Relaxed structures from a DFT study of self-trapped holes (a peroxide at charge +2) in amorphous Ga-Zn oxide (Ga:Zn = 2:1)

They can include metastable forms and reference structures, such as a clean host or a free molecule. Learned potentials proposed many of the starting structures, and made any amorphous part.

A periodic cell (Ga48O96Zn24, charge +1, net moment 1 μB), relaxed in r2SCAN:
168
Lattice="12.835 0 0 0 12.835 0 0 0 12.835" pbc="T T T"
O 1.134 12.829 0.018
Ga 4.971 2.186 0.058
Ga 9.147 8.017 0.072
O 1.408 9.99 0.222
Ga 10.913 3.195 0.286
O 3.737 8.249 0.399
O 6.706 2.536 0.528
O 9.233 3.702 0.471
O 8.982 0.313 0.628
O 11.57 12.12 0.556
O 2.985 5.43 0.679
O 9.36 9.832 0.657
Ga 1.881 1.454 0.756
O 10.832 7.236 0.838
Ga 3.247 9.954 0.847
O 5.637 5.911 0.892
O 0.694 7.022 1.007
Ga 0.258 11.18 1.124
O 3.612 1.745 1.219
Ga 7.571 1.161 1.52
Ga 4.082 6.829 1.5
O 8.521 7.021 1.554
O 6.176 12.829 1.598
O 12.032 9.78 1.906
Zn 10.62 0.386 1.989
O 11.142 2.472 1.996
Zn 1.598 5.547 1.969
Ga 6.87 6.594 2.067
Ga 0.072 8.203 2.263
Ga 10.243 10.018 2.287
O 1.097 1.689 2.479
Ga 10.136 6.908 2.602
O 5.537 7.816 2.563
O 3.631 10.572 2.562
O 0.05 4.75 2.683
O 1.049 11.64 2.771
O 8.167 2.154 2.92
Ga 12.67 2.978 2.934
O 4.993 3.75 2.932
Zn 5.041 11.971 2.896
O 9.825 11.661 2.954
Zn 3.679 2.311 3.084
Zn 9.61 3.428 3.053
O 3.166 6.306 3.111
O 1.573 8.645 3.253
Zn 6.805 3.474 3.397
O 11.851 7.285 3.449
O 9.598 8.661 3.369
O 10.226 5.256 3.532
O 7.232 5.425 3.465
Ga 0.544 0.305 3.692
Ga 2.124 10.348 3.655
O 11.568 0.584 3.903
O 4.547 0.781 3.886
Ga 5.663 8.987 3.947
Ga 4.078 4.926 4.002
O 6.147 10.769 4
O 2.736 3.62 4.189
Ga 12.128 5.673 4.301
Zn 2.069 7.293 4.537
Ga 10.139 12.029 4.737
O 12.607 3.089 4.791
O 7.078 8.055 4.864
Ga 8.722 8.942 4.962
O 9.671 3.102 5.145
O 1.002 5.674 5.149
Ga 6.779 6.191 5.073
O 6.673 2.754 5.24
O 4.331 8.996 5.189
O 1.307 0.566 5.315
O 4.984 5.854 5.332
O 8.651 10.774 5.328
Ga 5.458 1.355 5.421
Ga 1.359 3.834 5.359
O 2.116 10.584 5.426
Zn 9.659 4.996 5.527
Zn 11.235 1.889 5.574
Ga 6.931 11.34 5.583
O 9.485 0.601 5.848
O 11.444 11.29 5.767
Ga 8.269 2.074 5.883
O 11.309 5.793 6.05
O 4.189 12.349 5.953
O 6.807 0.277 6.087
Ga 3.932 10.519 6.201
Ga 2.833 0.712 6.33
O 7.971 5.54 6.296
O 4.073 2.104 6.403
O 2.484 7.367 6.426
Zn 4.405 7.477 6.414
O 9.562 8.412 6.458
Zn 0.119 12.304 6.549
O 12.601 8.563 6.619
Zn 11.032 9.694 6.748
Zn 1.476 9.297 6.889
O 5.901 10.63 7.032
O 1.855 3.92 7.115
O 11.879 1.007 7.276
Ga 1.944 5.806 7.312
Ga 11.993 6.983 7.285
Zn 10.009 12.805 7.607
O 8.145 2.888 7.684
O 3.084 10.126 7.8
Ga 7.494 4.66 7.887
Zn 9.025 7.313 7.859
O 5.535 7.501 7.944
O 2.007 0.519 7.964
Zn 4.742 3.004 7.995
O 0.512 11.061 8.041
Zn 6 12.427 8.006
O 5.705 4.618 8.309
O 0.492 6.271 8.371
Zn 5.973 9.29 8.482
O 10.425 10.994 8.476
Zn 1.846 2.532 8.575
O 10.837 7.599 8.599
O 7.967 12.551 8.64
Ga 2.302 11.608 8.666
O 6 1.504 8.79
O 3.023 6.011 8.821
O 8.256 5.986 8.919
Ga 4.842 6.13 8.973
Ga 11.831 1.437 9.069
Ga 7.911 1.616 9.074
O 10.005 1.29 9.191
O 4.277 12.227 9.236
Ga 12.077 11.075 9.369
O 3.514 2.531 9.482
O 7.742 9.669 9.515
Ga 8.823 11.145 9.513
O 0.154 2.741 9.608
Ga 4.544 1.103 9.941
Ga 1.437 6.524 10.003
O 12.308 12.746 10.185
Ga 11.319 7.967 10.295
O 5.175 9.367 10.385
O 2.058 11.018 10.408
O 12.284 9.629 10.531
O 2.173 8.106 10.644
Zn 8.173 6.551 10.731
Zn 4.015 10.945 10.702
O 4.925 6.405 10.797
O 8.123 2.035 10.876
O 1.628 4.885 10.876
O 12.598 6.885 11.033
O 9.615 11.785 11.07
Zn 9.691 0.929 11.169
Ga 0.308 3.601 11.213
O 9.795 7.622 11.205
Ga 6.857 9.431 11.183
Ga 1.235 9.58 11.201
Zn 4.01 8.028 11.31
O 7.326 4.896 11.446
O 5.016 0.834 11.672
O 11.392 1.857 11.903
O 4.57 3.745 11.946
Ga 12.353 0.255 12.008
Ga 5.657 5.284 12.022
O 7.403 7.92 12.02
Ga 7.907 3.327 12.148
Ga 2.825 4.287 12.142
O 7.136 11.007 12.099
O 1.567 2.879 12.449
O 12.017 4.505 12.411
O 4.144 11.047 12.587
Ga 8.835 11.426 12.707
Zn 5.684 12.12 12.72
Ga 12.193 6.383 12.762

A periodic cell (Ga48O96Zn24, charge +1, net moment 1 μB), relaxed in HSE06:
168
Lattice="12.835 0 0 0 12.835 0 0 0 12.835" pbc="T T T"
O 1.137 0.007 0.012
Ga 4.971 2.185 0.07
Ga 9.145 8.025 0.068
O 1.405 10.002 0.206
Ga 10.919 3.194 0.281
O 3.734 8.248 0.409
O 6.711 2.523 0.517
O 9.246 3.708 0.456
O 11.585 12.128 0.559
O 8.971 0.293 0.655
O 2.982 5.441 0.678
O 9.362 9.836 0.658
Ga 1.883 1.458 0.755
O 10.818 7.221 0.834
Ga 3.242 9.954 0.831
O 5.639 5.92 0.885
O 0.672 7.019 1.007
Ga 0.251 11.173 1.122
O 3.612 1.738 1.229
Ga 7.565 1.157 1.526
Ga 4.087 6.827 1.503
O 6.158 0.009 1.609
O 8.514 7.04 1.553
O 12.024 9.774 1.893
Zn 10.615 0.376 1.994
O 11.154 2.484 1.991
Zn 1.596 5.565 1.971
Ga 6.872 6.586 2.062
Ga 0.061 8.202 2.259
Ga 10.239 10.013 2.289
O 1.097 1.688 2.477
O 3.604 10.575 2.543
Ga 10.125 6.91 2.595
O 5.544 7.806 2.564
O 0.056 4.747 2.69
O 1.028 11.635 2.77
O 8.17 2.167 2.903
Ga 12.676 2.98 2.938
Zn 5.051 11.922 2.879
Zn 9.623 3.429 3.045
O 4.986 3.724 2.954
O 9.833 11.649 2.969
Zn 3.65 2.311 3.086
O 3.177 6.295 3.112
O 1.556 8.637 3.25
Zn 6.799 3.47 3.389
O 11.835 7.291 3.437
O 9.595 8.662 3.371
O 10.227 5.266 3.531
O 7.243 5.422 3.455
Ga 2.107 10.339 3.636
Ga 0.532 0.305 3.683
O 11.563 0.588 3.899
O 4.542 0.726 3.934
Ga 4.086 4.91 4
Ga 5.676 8.961 3.952
O 6.153 10.74 3.994
O 2.741 3.616 4.228
Ga 12.119 5.689 4.29
Zn 2.073 7.283 4.532
Ga 10.111 12.027 4.748
O 12.626 3.076 4.789
O 7.089 8.041 4.864
Ga 8.722 8.943 4.962
O 9.695 3.107 5.146
O 0.982 5.688 5.13
Ga 6.791 6.178 5.06
O 6.699 2.723 5.235
O 4.342 8.984 5.183
O 1.297 0.542 5.306
O 5.001 5.847 5.317
O 8.627 10.771 5.325
Ga 1.348 3.866 5.36
O 2.119 10.552 5.405
Ga 5.479 1.355 5.452
Zn 9.672 5 5.527
Zn 11.251 1.885 5.569
Ga 6.906 11.325 5.585
O 11.416 11.303 5.779
O 4.148 12.359 5.802
O 9.464 0.604 5.852
Ga 8.301 2.106 5.894
O 11.315 5.807 6.049
O 6.774 0.241 6.125
Ga 3.929 10.517 6.168
Ga 2.826 0.72 6.303
O 7.973 5.526 6.288
O 4.09 2.081 6.424
O 2.494 7.344 6.425
Zn 4.415 7.461 6.402
O 9.558 8.425 6.459
O 12.604 8.563 6.637
Zn 0.102 12.308 6.551
Zn 11.038 9.691 6.743
Zn 1.485 9.295 6.875
O 5.855 10.637 7.019
O 1.849 3.938 7.115
O 11.876 1.015 7.284
Ga 1.959 5.808 7.339
Ga 12.006 6.982 7.289
Zn 10.01 12.815 7.612
O 8.149 2.9 7.69
O 3.085 10.158 7.773
O 2.03 0.516 7.943
Ga 7.497 4.673 7.888
Zn 9.042 7.323 7.869
O 5.521 7.504 7.95
Zn 4.755 3.004 8.019
O 0.505 11.079 8.043
Zn 6.026 12.428 8.033
O 5.71 4.63 8.305
O 0.503 6.279 8.379
Zn 5.945 9.296 8.482
O 10.423 11.006 8.492
Zn 1.853 2.537 8.572
O 10.85 7.59 8.603
Ga 2.296 11.613 8.652
O 7.976 12.567 8.66
O 6.012 1.522 8.814
O 3.029 6.014 8.839
O 8.259 5.99 8.916
Ga 4.847 6.135 8.98
Ga 11.833 1.442 9.075
Ga 7.916 1.631 9.081
O 10.012 1.307 9.187
O 4.299 12.238 9.235
Ga 12.075 11.083 9.371
O 3.516 2.522 9.485
O 7.726 9.699 9.512
Ga 8.824 11.156 9.521
O 0.161 2.736 9.619
Ga 4.553 1.105 9.948
Ga 1.438 6.528 10.015
O 12.298 12.749 10.192
Ga 11.324 7.967 10.296
O 5.172 9.363 10.391
O 2.061 11.015 10.387
O 12.289 9.63 10.518
Zn 8.189 6.536 10.739
O 2.17 8.108 10.653
Zn 4.014 10.948 10.69
O 4.93 6.398 10.801
O 8.141 2.047 10.875
O 1.634 4.89 10.885
O 12.598 6.887 11.036
O 9.599 11.792 11.081
Zn 9.7 0.93 11.155
Ga 0.32 3.608 11.215
O 9.808 7.62 11.209
Ga 6.854 9.438 11.177
Ga 1.236 9.587 11.19
Zn 4.013 8.02 11.319
O 7.324 4.891 11.455
O 5.007 0.842 11.681
O 11.39 1.85 11.91
Ga 12.36 0.26 12.012
O 4.565 3.746 11.968
Ga 5.657 5.279 12.024
O 7.419 7.932 12.002
O 7.13 11 12.111
Ga 7.913 3.326 12.152
Ga 2.825 4.293 12.153
O 12.019 4.502 12.402
O 1.57 2.888 12.457
O 4.145 11.039 12.577
Ga 8.821 11.425 12.713
Zn 5.677 12.123 12.726
Ga 12.18 6.38 12.758
